Relaxed structures from a DFT study of P substituting for Al at the Σ9 (221)[1-10] symmetric tilt grain boundary in CsCl-type RuAl

They can include metastable forms and reference structures, such as a clean host or a free molecule. Learned potentials proposed many of the starting structures, and made any amorphous part.

A slab (Al71PRu72, net moment 8.3 μB), relaxed in r2SCAN with the first 21 atoms held:
144
Lattice="6.328 6.328 0 -6.328 6.328 0 0 0 36.23" pbc="T T F"
Al -2.109 6.254 15.664
Al 2.109 6.254 15.664
Al 0 12.582 15.664
Ru -4.219 7.867 16.067
Ru 0 7.867 16.067
Ru 4.219 7.867 16.067
Ru -2.109 4.2 17.331
Ru 2.109 4.2 17.331
Al -4.219 5.71 17.33
Al 0 5.71 17.33
Al 4.219 5.71 17.33
Ru 0 10.528 17.331
Al 0 2.807 17.37
Al -2.109 9.135 17.37
Al 2.109 9.135 17.37
Ru -4.219 7.859 18.601
Ru 0 7.859 18.601
Ru 4.219 7.859 18.601
Al -2.109 6.256 18.995
Al 2.109 6.256 18.995
Al 0 12.584 18.995
Ru -4.22 4.967 6.487
Ru -0.001 4.967 6.487
Ru 4.218 4.966 6.487
Al -0.001 0.103 6.806
Al -2.11 6.431 6.806
Al 2.108 6.431 6.806
Ru -4.22 7.698 7.257
Ru -0.001 7.698 7.257
Ru 4.218 7.699 7.257
Al -0.001 2.72 7.771
Al -2.111 9.048 7.771
Al 2.108 9.048 7.771
Ru -2.111 4.199 8.022
Ru 2.108 4.199 8.022
Ru -0.002 10.527 8.022
Al -4.22 5.65 8.836
Al -0.001 5.65 8.836
Al 4.218 5.65 8.836
Ru -0.001 0.684 9.277
Ru -2.11 7.012 9.277
Ru 2.109 7.012 9.277
Al -2.11 2.11 9.738
Al 2.109 2.11 9.738
Al -0.001 8.437 9.738
Ru -0.001 3.494 10.2
Ru -2.11 9.822 10.2
Ru 2.109 9.822 10.2
Al -2.11 4.874 10.669
Al 2.109 4.874 10.669
Al 0 11.202 10.669
Ru -4.218 6.319 11.227
Ru 0 6.319 11.227
Ru 4.219 6.319 11.227
Al 0 1.436 11.773
Al -2.109 7.763 11.773
Al 2.109 7.763 11.773
Ru -2.11 2.812 12.231
Ru 2.109 2.812 12.231
Ru -0.001 9.14 12.231
Al -0.001 4.181 12.683
Al -2.11 10.509 12.683
Al 2.109 10.509 12.683
Ru -2.11 5.631 13.167
Ru 2.108 5.631 13.167
Ru -0.001 11.959 13.166
Al -4.219 7.009 13.648
Al 0 7.009 13.648
Al 4.218 7.009 13.648
Ru 0.001 2.11 14.399
Ru -2.108 8.438 14.399
Ru 2.11 8.438 14.399
Al -2.109 3.613 14.673
Al 2.11 3.612 14.673
Al 0.001 9.941 14.673
Ru -4.218 4.897 15.14
Ru 0 4.897 15.14
Ru 4.219 4.897 15.14
Ru -4.218 4.891 19.518
Ru 0 4.889 19.518
Ru 4.218 4.891 19.518
Al -2.11 3.608 19.985
Al 2.11 3.608 19.985
Al 0 9.934 19.982
Ru 0 2.098 20.276
Ru -2.111 8.425 20.279
Ru 2.111 8.425 20.279
Al -4.217 6.99 21.034
Al -0.001 6.986 21.027
Al 4.216 6.99 21.034
Ru -2.11 5.625 21.492
Ru 2.108 5.625 21.492
Ru -0.001 11.953 21.481
Al -0.001 4.185 21.975
Al -2.109 10.517 21.972
Al 2.108 10.517 21.972
Ru -2.111 2.799 22.424
Ru 2.11 2.799 22.424
Ru -0.001 9.119 22.418
Al -0.001 1.426 22.891
Al -2.11 7.753 22.91
Al 2.109 7.754 22.911
Ru -4.216 6.322 23.482
Ru -0.001 6.318 23.476
Ru 4.214 6.322 23.482
Al -0.001 11.21 23.927
Al -2.109 4.88 23.963
Al 2.108 4.88 23.963
Ru -0.001 3.501 24.442
Ru -2.102 9.842 24.439
Ru 2.101 9.842 24.439
Al -2.118 2.123 24.922
Al 2.116 2.123 24.922
Al -0.001 8.44 24.913
Ru -0.001 0.669 25.391
Ru -2.104 6.995 25.431
Ru 2.102 6.995 25.43
Al -4.226 5.595 25.986
Al -0.001 5.57 25.967
Al 4.224 5.595 25.985
Ru -2.131 4.222 26.474
Ru 2.129 4.222 26.474
Ru -0.001 10.533 26.466
Al -0.001 2.765 26.872
Al -2.124 9.11 26.86
Al 2.122 9.11 26.86
Ru -4.188 7.725 27.385
Ru -0.002 7.728 27.383
Ru 4.186 7.725 27.385
Al -0.001 0.111 27.844
Al -2.112 6.306 27.957
Al 2.109 6.306 27.956
Ru -0.001 4.796 28.455
Ru -4.4 4.89 28.513
Ru 4.397 4.891 28.513
P -0.002 9.746 28.697
Al -2.218 3.507 28.905
Al 2.215 3.507 28.904
Ru -1.956 8.5 29.34
Ru 1.954 8.498 29.339
Ru -0.001 2.152 29.354
Al -0.003 6.87 29.745
Al -4.13 7.133 29.747
Al 4.13 7.134 29.747
